Relaxed structures: amorphous SiO2/HfO2 with an oxide layer of 75% Ag and 25% Eu

Each slab has the added oxide between SiO2 below and HfO2 above. Learned potentials melted, quenched and relaxed it. DFT then relaxed only its middle, for up to 12 steps.

A slab (Ag6Eu2Hf24O102Si24), relaxed in r2SCAN:
158
Lattice="10.5 0 0 0 10.5 0 0 0 29" pbc="T T F"
O 9.453 1.031 5.479
O 2.692 1.472 5.492
O 0.976 9.902 5.471
O 3.265 4.152 5.714
O 4.354 6.725 5.737
O 9.105 8.671 5.678
O 3.424 9.337 5.665
O 8.498 3.562 5.861
Si 9.963 10.041 5.991
O 0.69 3.065 6.11
O 5.934 4.643 6.149
Si 2.359 10.477 6.087
Si 2.338 2.895 6.242
O 8.193 6.123 6.205
Si 9.647 2.476 6.274
Si 4.397 5.188 6.352
Si 4.208 8.184 6.484
Si 7.524 4.675 6.589
Si 8.807 7.499 6.811
O 5.645 8.907 6.763
O 9.979 10.101 7.613
O 2.252 0.192 7.719
O 10.143 7.243 7.674
O 9.347 2.107 7.837
O 2.799 2.696 7.798
O 3.351 7.867 7.838
O 3.961 5.355 7.921
O 7.769 8.031 7.918
Si 6.704 9.219 7.948
O 7.481 0.161 7.965
O 7.533 4.379 8.176
Si 9.003 0.622 8.395
Si 2.952 1.328 8.663
Si 3.072 6.487 8.673
O 1.5 6.109 8.806
O 4.458 0.77 8.927
Si 10.457 6.428 9.067
O 9.607 5.044 9.366
O 6.06 9.21 9.447
Si 8.113 4.369 9.674
O 9.159 0.474 9.979
O 2.124 1.514 10.009
O 7.45 2.906 10.132
O 3.718 6.82 10.107
Si 5.141 10.394 10.112
O 10.333 7.4 10.343
O 3.97 9.543 10.791
O 7.643 5.22 11.015
O 6.026 0.879 11.077
Si 3.652 8.005 11.231
Si 6.368 2.476 11.324
Si 9.661 0.424 11.516
O 4.899 3.188 11.501
Ag 6.989 7.521 11.519
Si 1.786 1.687 11.572
O 0.157 1.727 11.744
Si 0.491 8.012 11.722
O 2.108 8.033 11.685
O 10.39 9.516 11.777
O 2.335 3.159 12.072
O 4.801 7.624 12.274
O 2.291 0.461 12.43
O 8.561 0.731 12.639
O 7.133 3.065 12.65
Si 7.765 4.615 12.611
Si 3.859 3.261 12.812
Ag 1.042 5.034 12.804
O 9.303 4.336 12.986
O 0.127 7.084 12.973
Ag 7.388 9.699 13.417
O 6.923 5.65 13.479
O 3.851 4.696 13.599
O 3.938 1.987 13.776
Ag 8.809 7.345 13.921
Eu 9.455 2.428 14.123
Eu 5.056 6.618 14.192
Hf 2.892 0.195 14.319
O 3.754 8.924 14.698
O 7.043 8.173 14.893
Ag 2.368 4.023 15.205
O 1.122 10.487 15.158
O 8.103 3.317 15.498
O 0.463 2.913 15.695
O 3.881 0.623 16.017
O 8.953 9.663 16.084
O 5.471 3.287 16.185
O 4.971 7.158 16.335
Si 7.481 9.015 16.265
Si 7.014 3.459 16.627
O 6.198 9.993 16.584
Hf 4.24 9.111 16.678
Hf 0.347 10.054 16.977
Hf 5.095 1.577 17.229
O 2.281 8.789 17.348
O 7.515 7.921 17.53
O 7.11 2.026 17.569
Hf 0.573 2.776 17.647
O 1.75 4.486 17.604
O 7.203 4.833 17.553
Ag 0.605 6.499 17.593
O 1.68 1.096 17.706
O 9.752 1.022 17.892
Hf 5.821 6.563 18.045
O 10.245 8.684 18.347
O 4.323 0.09 18.463
O 3.998 2.679 18.539
O 4.625 5.251 18.703
O 4.576 8.054 18.652
O 9.514 3.329 18.786
Hf 8.269 1.42 19.174
Hf 2.949 4.506 19.204
Hf 2.876 1.145 19.309
O 9.521 6.297 19.28
Hf 8.605 8.121 19.27
Hf 2.728 8.211 19.258
Hf 8.29 4.767 19.35
O 7.676 10.031 19.623
O 2.072 6.397 19.732
O 1.738 2.883 19.77
O 7.036 6.542 19.752
O 7.204 3.014 19.893
O 1.899 9.929 19.867
O 3.103 1.219 21.418
O 8.354 1.218 21.419
O 3.103 4.713 21.416
O 8.352 4.715 21.42
O 3.102 8.218 21.413
O 8.351 8.216 21.418
O 0.575 1.222 21.614
O 5.825 1.214 21.607
O 0.574 4.717 21.611
O 5.825 4.711 21.612
O 0.574 8.218 21.613
O 5.824 8.213 21.61
Hf 1.693 2.969 21.902
Hf 6.943 2.963 21.9
Hf 1.688 6.467 21.897
Hf 6.939 6.463 21.901
Hf 1.69 9.969 21.899
Hf 6.94 9.964 21.9
Hf 4.357 1.213 23.001
Hf 9.606 1.218 23.005
Hf 4.354 4.711 23.001
Hf 9.605 4.715 23.004
Hf 4.352 8.212 22.998
Hf 9.602 8.216 23.003
O 0.254 2.969 23.43
O 3.062 2.967 23.377
O 5.504 2.96 23.426
O 8.311 2.967 23.377
O 0.25 6.465 23.426
O 3.058 6.468 23.368
O 5.499 6.461 23.425
O 8.307 6.47 23.376
O 0.251 9.968 23.425
O 3.059 9.964 23.372
O 5.501 9.963 23.422
O 8.309 9.967 23.375

A slab (Ag6Eu2Hf24O102Si24), relaxed in r2SCAN:
158
Lattice="10.5 0 0 0 10.5 0 0 0 29" pbc="T T F"
O 9.097 1.572 5.47
O 8.231 4.339 5.558
O 7.171 6.848 5.56
O 8.261 9.441 5.615
O 0.413 10.182 5.859
Si 9.341 0.075 6.121
O 5.529 4.785 6.23
Si 7.1 5.345 6.24
Si 7.196 8.347 6.248
O 3.192 10.084 6.211
Si 8.939 3.014 6.262
O 5.653 8.899 6.265
O 5.599 0.946 6.444
O 2.897 3.779 6.683
O 10.487 3.394 6.772
Si 4.717 10.113 6.831
Si 1.708 10.411 6.843
O 1.726 1.472 7.281
O 7.702 2.66 7.285
Si 1.526 3.075 7.346
Si 4.393 4.19 7.288
Si 6.295 1.896 7.582
O 9.164 0.213 7.738
O 7.541 5.536 7.8
O 7.702 8.119 7.777
O 5.116 2.912 7.984
O 1.435 9.415 8.099
O 4.487 10.1 8.44
O 4.138 5.215 8.521
Si 7.386 6.855 8.743
O 6.744 0.899 8.774
O 1.603 3.578 8.88
Si 8.28 0.438 9.059
O 5.848 6.997 9.242
O 9.124 1.589 9.821
Si 4.991 5.736 9.822
O 8.57 6.938 9.823
Si 1.315 9.392 9.756
O 8.343 9.609 9.901
Si 4.279 9.801 10.051
O 2.83 9.005 10.207
O 6.085 4.698 10.425
O 0.137 8.382 10.35
O 0.831 0.311 10.459
Si 1.809 3.556 10.467
Si 9.011 8.315 10.559
O 5.576 9.098 10.749
O 4.033 0.63 10.908
Si 10.247 1.432 10.962
O 3.197 2.962 10.974
O 1.733 5.095 11.012
O 4.031 6.217 11.01
O 0.544 2.814 11.151
O 7.495 2.81 11.5
Ag 10.168 5.398 11.473
Si 7.004 4.359 11.733
O 8.079 8.36 11.925
Si 3.647 1.754 12
O 8.197 5.368 11.994
Si 2.866 5.777 12.05
Si 6.578 9.16 12.052
O 7.003 0.218 12.211
O 9.404 1.198 12.365
Si 7.788 1.58 12.508
O 2.1 7.08 12.606
O 5.002 2.119 12.788
O 2.569 1.435 13.14
O 6.155 4.396 13.12
O 3.263 4.808 13.232
O 5.856 8.513 13.31
Ag 1.108 10.484 13.499
Ag 8.754 6.784 13.623
O 0.285 8.469 13.634
Si 5.803 3.006 13.868
O 7.276 2.147 13.978
Si 1.677 7.664 14.066
O 2.902 8.657 14.501
Hf 4.814 8.509 15.034
O 5.053 3.273 15.242
O 1.468 6.541 15.212
Ag 3.373 1.161 15.261
Ag 9.696 8.723 15.343
Eu 3.415 5.125 15.42
Ag 7.994 0.42 15.564
O 5.122 6.635 15.568
O 5.769 10.094 15.637
O 4.368 8.463 17.241
O 4.341 1.201 17.306
O 9.713 1.348 17.335
O 1.836 4.724 17.322
O 9.646 8.426 17.332
O 9.838 4.823 17.392
O 4.408 4.966 17.407
O 7.035 5.054 17.427
O 7.017 1.232 17.475
O 1.67 1.353 17.46
Eu 5.709 3.095 17.518
O 6.899 8.325 17.485
O 1.612 8.424 17.545
Hf 0.482 6.579 17.687
Hf 5.688 6.608 17.686
Hf 5.657 10.116 17.724
Hf 0.406 3.082 17.828
Hf 0.418 10.153 17.893
Hf 3.111 1.35 18.944
Hf 8.339 4.883 18.928
Hf 3.102 8.389 18.931
Hf 8.314 1.372 18.989
Hf 3.113 4.832 18.973
Hf 8.26 8.35 18.967
O 4.221 6.681 19.145
O 9.5 6.657 19.067
O 4.149 3.082 19.154
O 9.494 3.09 19.202
O 4.21 10.086 19.225
O 9.471 10.104 19.237
O 1.673 6.513 19.321
O 1.653 3.135 19.409
O 7.037 3.122 19.404
O 6.972 6.623 19.431
O 6.952 10.087 19.419
O 1.688 10.152 19.438
O 2.844 1.356 21.068
O 8.096 1.364 21.075
O 2.846 4.86 21.069
O 8.097 4.854 21.075
O 2.846 8.358 21.073
O 8.095 8.358 21.074
O 0.317 1.358 21.264
O 5.568 1.359 21.264
O 0.319 4.859 21.266
O 5.569 4.857 21.267
O 0.317 8.359 21.267
O 5.569 8.357 21.268
Hf 1.433 3.109 21.55
Hf 6.686 3.108 21.56
Hf 1.434 6.609 21.555
Hf 6.683 6.607 21.557
Hf 1.433 10.108 21.554
Hf 6.683 10.11 21.555
Hf 4.097 1.357 22.653
Hf 9.349 1.358 22.658
Hf 4.096 4.856 22.656
Hf 9.349 4.857 22.659
Hf 4.098 8.357 22.657
Hf 9.348 8.358 22.658
O 2.803 3.109 23.023
O 8.054 3.111 23.038
O 2.803 6.608 23.03
O 8.054 6.609 23.03
O 2.803 10.112 23.028
O 8.053 10.112 23.028
O 5.244 3.106 23.082
O 10.497 3.107 23.079
O 5.244 6.606 23.082
O 10.495 6.608 23.081
O 5.244 10.107 23.079
O 10.495 10.108 23.081

A slab (Ag6Eu2Hf24O102Si24), relaxed in r2SCAN:
158
Lattice="10.5 0 0 0 10.5 0 0 0 29" pbc="T T F"
O 8.393 4.509 5.324
O 8.244 7.063 5.314
O 7.973 9.884 5.399
O 0.347 5.81 5.535
O 7.394 2.097 5.666
O 5.726 4.216 5.799
O 3.001 4.612 5.828
Si 9.213 5.822 5.851
O 9.852 1.128 6.002
Si 7.237 3.66 6.103
Si 8.248 0.815 6.175
O 0.649 3.451 6.246
Si 8.273 8.459 6.156
Si 1.443 4.853 6.339
O 4.195 2.248 6.435
Si 4.308 3.884 6.522
O 9.821 8.393 6.592
Si 0.405 1.994 6.883
O 1.873 1.411 7.133
O 1.326 9.439 7.402
Si 3.43 1.327 7.523
O 9.158 5.789 7.477
O 7.431 8.527 7.571
O 3.8 10.243 7.628
O 7.784 0.582 7.729
O 7.485 3.846 7.716
O 1.698 5.361 7.869
Si 0.031 8.687 7.995
O 4.382 4.26 8.126
O 3.086 7.684 8.19
O 10.147 2.132 8.278
Si 2.68 9.255 8.25
Si 8.338 4.94 8.574
Si 7.905 9.722 8.61
Si 1.965 6.646 8.808
O 0.535 7.417 8.865
O 9.495 9.501 8.939
O 3.798 1.893 8.995
Si 4.39 3.32 9.45
O 9.516 4.257 9.505
Si 0.081 3.003 9.558
O 7.366 5.64 9.692
O 5.929 2.939 9.846
O 1.592 3.327 9.792
O 2.428 9.691 9.769
O 7.19 9.878 10.066
O 2.445 6.263 10.261
O 10.379 1.868 10.773
O 3.789 4.007 10.814
Ag 9.72 8.381 11.205
Si 6.61 2.794 11.282
Si 6.951 5.745 11.28
Si 2.816 9.659 11.341
O 8.202 2.852 11.411
Si 2.812 5.211 11.421
O 5.81 6.839 11.51
O 3.947 8.561 11.645
Si 7.18 10.339 11.684
O 6.264 1.268 11.846
O 3.228 0.602 11.875
O 6.343 4.311 11.928
O 8.702 0.362 12.035
Si 9.319 1.849 11.995
Ag 10.182 5.564 11.976
O 1.364 9.187 11.964
Eu 1.849 2.369 12.062
O 1.513 4.626 12.13
O 8.22 6.28 12.14
Si 4.602 7.351 12.492
O 3.618 6.032 12.551
O 6.891 9.186 12.722
O 10.125 2.379 13.266
O 9.95 8.602 13.643
Si 0.994 9.024 13.56
Ag 4.567 1.161 13.733
O 2.963 2.997 13.827
Eu 8.02 7.541 14.022
O 4.845 7.606 14.049
O 1.188 0.112 14.079
O 2.052 8.055 14.232
Ag 6.052 4.16 14.251
Ag 9.796 4.174 14.397
O 6.957 6.059 15.169
O 9.702 6.047 15.344
Hf 3.282 6.896 15.339
O 1.895 5.251 15.384
O 4.952 2.561 15.53
Si 1.306 0.529 15.626
Hf 3.016 3.615 15.628
O 4.404 5.201 15.875
Ag 8.277 0.494 16.039
O 1.671 2.039 16.149
O 10.38 0.417 16.447
O 2.327 10.049 16.389
Hf 0.399 5.921 16.843
O 1.99 7.225 16.846
Hf 6.044 6.125 16.853
O 4.568 7.596 16.872
O 6.498 0.878 17.21
Hf 5.546 2.698 17.382
O 6.778 4.261 17.459
O 7.117 7.718 17.56
O 10.271 7.83 17.604
O 0.989 4.001 17.674
Hf 1.5 8.945 17.79
O 3.716 3.354 17.869
Hf 0.418 1.878 17.971
O 9.139 5.541 18.301
O 9.016 2.33 18.357
Hf 8.662 7.639 18.74
Hf 4.775 8.093 18.84
Hf 7.301 0.483 18.986
O 2.956 8.744 19.007
O 0.706 10.482 18.995
Hf 8.133 4.019 19.053
Hf 2.392 4.2 19.17
O 5.44 6.249 19.154
O 8.666 9.623 19.215
O 6.447 2.496 19.291
O 1.658 6.036 19.358
O 1.426 2.482 19.601
O 5.935 9.613 19.561
O 7.746 6.836 20.402
O 10.065 7.846 20.528
O 9.422 3.842 20.691
O 4.344 4.302 20.878
O 4.362 0.923 21.038
O 6.975 0.921 20.987
O 9.682 1.025 21.016
O 6.872 4.368 20.997
O 4.412 7.772 21.002
Hf 0.269 9.832 20.952
O 1.59 4.395 21.221
Hf 0.92 6.391 21.204
Hf 5.852 2.649 21.374
Hf 5.958 6.182 21.404
O 1.662 0.736 21.545
Hf 0.52 2.593 21.481
Hf 5.759 9.862 21.716
O 1.684 8.34 21.751
Hf 8.533 7.604 22.075
O 6.557 8.13 22.205
Hf 8.444 4.296 22.399
O 9.837 6.028 22.411
Hf 3.138 4.398 22.523
O 9.272 9.503 22.514
Hf 8.312 0.982 22.552
Hf 3.237 1.118 22.684
Hf 3.378 7.745 22.66
O 4.485 2.719 22.914
O 7.206 2.735 22.882
O 4.563 6.01 22.923
O 7.407 5.97 22.901
O 9.681 2.652 23.033
O 2.108 6.153 22.965
O 2.007 2.728 23.086
O 3.939 9.7 23.109
O 6.696 0.039 23.291

A slab (Ag6Eu2Hf24O102Si24), relaxed in r2SCAN:
158
Lattice="10.5 0 0 0 10.5 0 0 0 29" pbc="T T F"
O 4.413 2.258 5.335
O 3.94 5.146 5.385
O 2.058 3.404 5.524
O 4.41 7.723 5.639
O 5.436 10.142 5.726
O 2.868 0.084 5.796
O 1.858 6.798 5.794
O 9.622 7.086 5.843
Si 3.628 3.621 5.869
O 0.536 1.276 6.033
O 7.02 7.79 6.001
Si 4.308 0.776 6.084
Si 3.434 6.524 6.121
O 0.703 9.109 6.214
Si 5.616 8.594 6.29
O 10.113 3.799 6.365
Si 0.883 2.815 6.453
O 7.891 5.193 6.474
Si 0.564 7.515 6.471
Si 1.424 10.497 6.532
Si 8.194 6.815 6.595
Si 8.693 3.921 7.138
O 8.135 2.381 7.186
O 3.928 3.719 7.458
O 4.317 1.161 7.675
O 3.536 6.479 7.731
O 5.439 8.671 7.907
O 1.507 2.741 7.969
O 0.491 7.145 8.067
O 1.609 0.13 8.154
O 6.822 0.281 8.204
O 8.406 7.182 8.175
Si 4.563 2.6 8.412
Si 7.302 1.797 8.47
O 6.127 2.892 8.51
O 8.848 4.271 8.699
Si 1.221 1.483 8.956
Si 9.74 7.282 9.114
Si 6.03 9.64 9.057
O 10.13 1.549 9.151
Si 3.645 6.563 9.311
O 5.225 6.585 9.807
O 9.83 8.726 9.845
O 4.074 2.663 9.927
O 7.806 1.73 10.024
O 3.025 5.234 10.018
O 2.769 7.786 9.979
O 4.824 10.154 10.037
O 7.076 8.94 10.091
Si 8.813 4.7 10.247
O 9.682 6.096 10.262
O 1.853 1.57 10.447
Si 9.333 1.773 10.527
O 7.297 5.008 10.758
O 9.492 3.374 11.052
Si 6.014 5.961 11.104
Si 3.158 2.235 11.17
O 9.77 0.461 11.413
Si 9.968 9.322 11.352
Si 3.251 5.113 11.627
Si 2.366 7.983 11.562
Si 7.086 8.705 11.702
Si 4.558 10.147 11.653
O 0.896 8.681 11.848
O 4.862 5.177 11.949
O 3.95 1.113 12.046
O 2.765 3.592 12.011
O 6.589 7.193 12.001
O 3.499 9.01 12.123
O 2.512 6.469 12.236
O 8.649 8.806 12.224
O 6.021 9.787 12.333
Ag 0.047 2.824 13.161
O 9.971 5.362 14.228
O 0.328 1.069 14.347
Ag 2.086 2.01 14.942
Ag 8.749 3.865 14.939
Ag 5.723 2.659 14.995
Eu 9.144 7.255 15.037
Ag 6.111 0.012 15.405
Ag 1.069 4.765 15.531
O 7.721 8.942 15.51
Eu 9.349 0.228 15.644
O 3.777 2.989 15.631
O 7.698 2.237 15.708
O 0.168 8.607 15.699
O 8.77 6.814 17.127
O 9.69 1.539 17.379
O 2.373 7.143 17.419
O 5.665 1.837 17.484
O 5.777 4.326 17.504
O 2.068 4.397 17.456
O 5.663 7.126 17.461
O 2.372 9.645 17.546
O 5.66 9.622 17.517
O 2.159 1.895 17.578
O 9.232 4.121 17.607
Hf 0.712 8.431 17.63
Hf 3.959 3.034 17.685
Hf 7.382 3.04 17.699
Hf 7.404 8.315 17.742
O 9.246 9.459 17.662
Hf 0.499 3.006 18.046
Hf 4.015 8.288 17.966
Hf 9.137 5.697 18.939
O 0.36 6.845 18.905
Hf 5.74 0.495 19.034
Hf 2.206 5.746 18.982
Hf 5.731 5.711 19.006
Hf 9.308 0.403 19.083
Hf 2.268 0.512 19.075
O 7.583 1.595 19.077
O 3.997 1.611 19.26
O 7.481 6.889 19.25
O 3.916 4.366 19.367
O 3.975 6.868 19.367
O 0.568 9.604 19.434
O 0.493 1.653 19.515
O 0.498 4.403 19.529
O 7.448 4.35 19.457
O 4.021 9.594 19.531
O 7.444 9.596 19.459
O 2.24 0.271 21.149
O 5.742 0.269 21.147
O 9.242 0.268 21.147
O 2.241 5.521 21.157
O 5.74 5.519 21.152
O 9.246 5.518 21.155
O 2.243 2.995 21.349
O 5.742 2.995 21.348
O 9.245 2.993 21.347
O 2.244 8.244 21.346
O 5.744 8.243 21.344
O 9.247 8.242 21.347
Hf 0.493 4.109 21.641
Hf 3.993 4.109 21.64
Hf 7.494 4.107 21.638
Hf 0.495 9.358 21.634
Hf 3.994 9.358 21.632
Hf 7.496 9.356 21.631
Hf 2.242 1.521 22.735
Hf 5.743 1.519 22.733
Hf 9.243 1.519 22.733
Hf 2.243 6.774 22.739
Hf 5.744 6.772 22.736
Hf 9.245 6.771 22.738
O 0.49 0.226 23.106
O 3.995 0.227 23.103
O 7.493 0.227 23.101
O 0.491 5.476 23.115
O 3.999 5.478 23.112
O 7.491 5.479 23.107
O 0.493 2.667 23.163
O 3.992 2.667 23.163
O 7.493 2.667 23.161
O 0.496 7.918 23.163
O 3.993 7.92 23.159
O 7.495 7.92 23.159

A slab (Ag6Eu2Hf24O102Si24), relaxed in r2SCAN:
158
Lattice="10.5 0 0 0 10.5 0 0 0 29" pbc="T T F"
O 3.448 8.718 5.382
O 0.634 7.739 5.537
O 6.03 9.548 5.512
O 8.596 8.468 5.87
O 4.009 0.845 5.979
O 7.993 0.663 6.144
Si 2.166 7.961 6.108
Si 4.506 9.771 6.093
O 9.42 3.087 6.262
O 2.666 6.396 6.334
Si 7.485 9.611 6.285
O 3.148 3.468 6.446
O 9.349 5.873 6.354
Si 9.773 7.464 6.426
O 10.472 0.589 6.528
Si 9.185 1.55 6.822
Si 3.411 1.947 7.041
Si 2.521 4.906 7.042
Si 9.834 4.478 7.067
O 0.948 4.583 7.216
O 1.863 9.152 7.222
Si 1.078 0.036 7.584
O 2.069 1.305 7.699
O 4.611 9.432 7.691
O 7.209 9.273 7.848
O 10.144 7.732 8.003
O 4.399 2.02 8.338
O 8.902 1.745 8.422
O 3.348 5.159 8.399
O 9.188 4.302 8.556
Si 5.838 8.989 8.646
O 0.243 10.16 8.924
O 5.655 7.423 9.034
Si 0.271 8.57 9.248
O 1.787 8.412 9.797
Si 3.89 1.765 9.916
O 5.694 9.826 9.94
O 2.907 0.478 10.006
Si 3.425 4.831 10.041
Si 8.72 4.813 9.992
O 7.368 5.679 9.979
Si 8.793 1.782 10.054
O 3.25 3.226 10.274
Si 6 6.501 10.32
O 9.704 8.225 10.396
O 7.478 1.016 10.472
O 4.883 5.36 10.526
O 8.521 3.325 10.675
O 9.829 5.641 10.824
Si 2.467 9.59 10.787
O 9.93 1.174 11.022
Si 6.178 0.327 11.052
O 5.05 1.5 11.069
O 2.37 5.519 11.091
O 3.688 8.939 11.505
Si 9.821 7.133 11.562
O 6.178 7.447 11.65
O 1.271 10.05 11.777
Si 10.349 0.123 12.219
O 0.723 7.201 12.335
O 6.595 9.871 12.319
O 8.464 7.141 12.415
Si 1.93 6.087 12.554
Si 7.306 8.29 12.587
O 9.345 9.416 12.668
Ag 8.551 3.929 12.826
O 1.175 4.964 13.49
O 3.091 6.705 13.495
Eu 4.492 8.667 13.465
O 0.095 0.978 13.576
O 6.779 8.18 14.097
O 3.599 10.487 14.207
Ag 10.486 8.719 14.445
O 9.105 5.182 14.488
Si 0.141 4.687 14.731
O 0.001 3.099 14.869
Si 0.257 1.524 15.069
Ag 7.405 6.969 15.729
O 4.043 8.354 15.711
O 1.667 1.268 15.83
Eu 2.872 6.523 15.836
Ag 8.098 3.863 15.97
O 1.439 8.483 15.996
Ag 8.342 9.674 15.978
Hf 2.994 10.109 15.963
O 0.802 5.309 16.067
O 9.766 0.977 16.239
O 4.232 0.223 17.418
O 4.451 6.105 17.446
Ag 5.781 8.451 17.354
O 7.275 6.064 17.616
O 9.855 3.301 17.734
O 6.994 10.462 17.712
O 4.557 3.141 17.794
O 7.075 3.087 17.759
Hf 0.592 1.556 17.928
O 1.807 3.205 17.895
O 1.97 6.614 17.909
O 1.745 10.211 17.901
Hf 0.762 8.355 17.967
Hf 5.701 1.466 18.177
Hf 5.728 4.772 18.186
Hf 0.538 4.942 18.2
O 9.958 6.79 18.178
O 9.622 9.394 18.208
O 4.239 8.451 19.222
O 9.559 1.334 19.274
Hf 8.504 3.11 19.294
Hf 8.311 6.499 19.294
Hf 3.367 6.652 19.341
Hf 3.213 10.183 19.34
Hf 8.213 10.195 19.281
Hf 3.181 3.142 19.364
O 9.562 4.839 19.63
O 4.379 1.367 19.682
O 4.401 4.892 19.697
O 1.82 1.444 19.756
O 7.048 1.463 19.803
O 7.049 4.846 19.802
O 1.854 4.893 19.799
O 7.441 8.33 19.759
O 1.736 8.409 19.785
O 3.014 3.146 21.437
O 8.264 3.136 21.438
O 3.016 6.634 21.432
O 8.265 6.638 21.435
O 3.016 10.137 21.436
O 8.266 10.132 21.437
O 0.486 3.14 21.628
O 5.738 3.135 21.631
O 0.489 6.638 21.625
O 5.74 6.635 21.628
O 0.492 10.141 21.63
O 5.74 10.135 21.628
Hf 1.604 1.391 21.921
Hf 6.855 1.385 21.922
Hf 1.607 4.889 21.918
Hf 6.855 4.887 21.921
Hf 1.607 8.387 21.916
Hf 6.858 8.385 21.921
Hf 4.27 3.137 23.019
Hf 9.52 3.138 23.021
Hf 4.271 6.635 23.017
Hf 9.523 6.636 23.018
Hf 4.271 10.134 23.018
Hf 9.521 10.136 23.02
O 0.168 1.389 23.446
O 2.978 1.393 23.39
O 5.417 1.384 23.444
O 8.227 1.386 23.391
O 0.171 4.888 23.444
O 2.979 4.893 23.394
O 5.42 4.886 23.445
O 8.23 4.89 23.391
O 0.171 8.386 23.441
O 2.979 8.386 23.388
O 5.42 8.385 23.445
O 8.23 8.387 23.395

A slab (Ag6Eu2Hf24O102Si24), relaxed in r2SCAN:
158
Lattice="10.5 0 0 0 10.5 0 0 0 29" pbc="T T F"
O 0.962 0.732 5.443
O 6.463 9.793 5.389
O 8.982 10.395 5.45
O 8.366 7.775 5.627
O 3.79 0.089 5.671
O 9.45 2.54 5.691
O 7.145 3.904 5.77
O 9.337 5.275 6
Si 7.912 9.303 5.968
Si 9.97 1.032 6.05
O 4.889 5.607 6.073
O 4.597 8.189 6.117
Si 5.062 9.721 6.227
Si 2.286 0.317 6.307
O 4.737 3.018 6.313
Si 8.681 3.822 6.338
Si 5.747 4.28 6.505
Si 9.066 6.73 6.682
Si 4.341 6.861 6.978
O 0.046 7.358 7.012
O 1.889 9.407 7.018
O 2.49 1.681 7.18
O 2.732 6.909 7.323
Si 3.699 2.698 7.503
Si 1.471 7.931 7.576
O 7.829 9.237 7.602
O 9.979 0.842 7.666
O 5.452 10.163 7.766
O 8.011 6.479 7.942
O 8.748 3.639 7.958
O 3.157 4.156 8.043
O 6.177 4.528 8.056
O 5.326 6.929 8.288
O 4.516 2.015 8.722
O 0.675 4.201 8.682
Si 6.609 5.971 8.662
Si 6.807 9.943 8.656
O 7.657 0.764 9.105
Si 9.297 0.842 9.143
O 1.189 8.15 9.138
Si 9.705 3.748 9.245
Si 2.17 4.018 9.35
O 9.713 2.24 9.883
O 6.364 9.078 9.902
O 9.814 10.003 9.891
O 2.566 2.591 10.131
Si 4.069 1.803 10.288
O 9.161 4.873 10.283
O 6.632 6.138 10.256
Si 0.245 8.747 10.298
O 2.312 5.244 10.398
O 4.527 0.244 10.666
O 3.768 8.322 10.675
O 9.844 7.493 10.807
Si 5.106 9.196 10.919
Si 9.479 6.028 11.406
O 1.286 9.299 11.4
O 4.716 2.53 11.602
Si 6.57 6.658 11.786
Si 1.912 5.613 11.925
Si 2.667 8.596 11.887
O 6.023 8.241 12.067
O 0.306 5.401 12.151
O 8.106 6.316 12.282
O 2.247 7.113 12.372
O 5.456 5.792 12.558
O 2.924 4.731 12.857
O 3.441 9.479 12.949
Si 4.808 2.166 13.211
Si 4.393 5.083 13.533
O 6.109 1.278 13.636
O 3.435 1.585 13.849
O 5.031 3.648 13.933
Ag 7.096 9.006 13.965
Ag 7.427 2.738 14.673
O 10.166 6.58 14.661
O 1.145 9.543 14.715
Hf 2.898 10.325 14.794
O 4.12 5.947 14.875
Ag 2.061 5.153 15.24
O 8.727 9.166 15.269
O 4.234 8.999 15.447
O 7.808 4.649 15.546
Hf 10.426 8.255 15.574
Ag 5.865 0.561 15.728
Ag 3.232 2.702 15.963
O 0.552 3.917 15.955
Hf 9.567 5.306 16.06
Ag 8.65 0.595 16.258
Hf 3.713 7.402 16.332
O 1.663 7.406 16.56
O 2.944 0.551 16.688
Eu 6.184 4.757 17.167
O 5.432 6.832 17.219
O 9.602 7.103 17.311
O 0.083 1.324 17.362
O 4.228 3.945 17.426
O 5.354 0.453 17.766
O 9.453 4.192 17.755
Hf 0.696 3.171 17.857
O 3.434 7.888 18.273
O 8.269 0.393 18.592
Hf 3.314 0.449 18.694
O 1.775 4.841 18.657
O 7.011 2.851 18.759
O 2.256 2.234 18.864
O 7.342 5.692 18.881
Eu 1.37 7.458 18.905
O 1.595 9.922 18.93
O 6.958 8.431 19.005
Hf 10.214 0.446 19.075
Hf 5.196 7.553 19.148
Hf 6.464 0.902 19.238
Hf 3.454 3.93 19.242
Hf 8.575 7.399 19.152
Hf 8.414 4.068 19.39
O 9.981 2.428 19.712
O 9.882 8.921 19.67
O 4.632 2.084 19.776
O 4.586 5.655 19.764
O 9.778 5.825 19.835
O 4.667 9.498 19.796
O 3.245 0.496 21.391
O 8.498 0.502 21.376
O 3.246 3.986 21.397
O 8.498 3.998 21.377
O 3.248 7.484 21.39
O 8.5 7.496 21.374
O 0.523 0.498 21.586
O 5.768 0.498 21.574
O 0.523 3.996 21.589
O 5.77 3.996 21.58
O 0.526 7.498 21.581
O 5.772 7.494 21.57
Hf 4.651 2.246 21.876
Hf 9.907 2.248 21.868
Hf 4.653 5.744 21.875
Hf 9.909 5.748 21.864
Hf 4.655 9.244 21.867
Hf 9.91 9.248 21.865
Hf 1.99 0.494 22.977
Hf 7.239 0.498 22.959
Hf 1.988 3.993 22.981
Hf 7.242 3.998 22.962
Hf 1.99 7.493 22.975
Hf 7.241 7.497 22.956
O 8.529 2.252 23.334
O 3.281 5.742 23.349
O 8.53 5.752 23.328
O 3.282 9.239 23.338
O 8.529 9.248 23.326
O 0.838 2.245 23.405
O 3.282 2.238 23.355
O 6.09 2.248 23.396
O 0.838 5.748 23.401
O 6.091 5.751 23.396
O 0.839 9.246 23.403
O 6.09 9.248 23.389
